Relaxed crystal structures

PdGeO3 (Pnma), relaxed in r2SCAN:
{"group": "Pnma", "cell": {"a": 5.385, "b": 9.547, "c": 4.531}, "sites": [["Pd", "4a", 0, 0, 0], ["Ge", "4c", 0.3822, 0.25, 0.9664], ["O", "4c", 0.6889, 0.25, 0.8444], ["O", "8d", 0.3132, 0.093, 0.155]]}

PdGeO3 (Pmma), relaxed in r2SCAN:
{"group": "Pmma", "cell": {"a": 7.463, "b": 3.038, "c": 5.723}, "sites": [["Pd", "2d", 0, 0.5, 0.5], ["Ge", "2e", 0.25, 0, 0.1076], ["O", "2f", 0.25, 0.5, 0.9525], ["O", "4i", 0.0505, 0, 0.2754]]}

RhBO3 (P21/m), relaxed in r2SCAN:
{"group": "P2_1/m", "cell": {"a": 6.226, "b": 3.15, "c": 5.022, "beta": 98.43}, "sites": [["Rh", "2e", 0.1846, 0.25, 0.183], ["B", "2e", 0.7072, 0.25, 0.3073], ["O", "2e", 0.5019, 0.25, 0.2339], ["O", "2e", 0.8276, 0.25, 0.5666], ["O", "2e", 0.8495, 0.25, 0.0976]]}
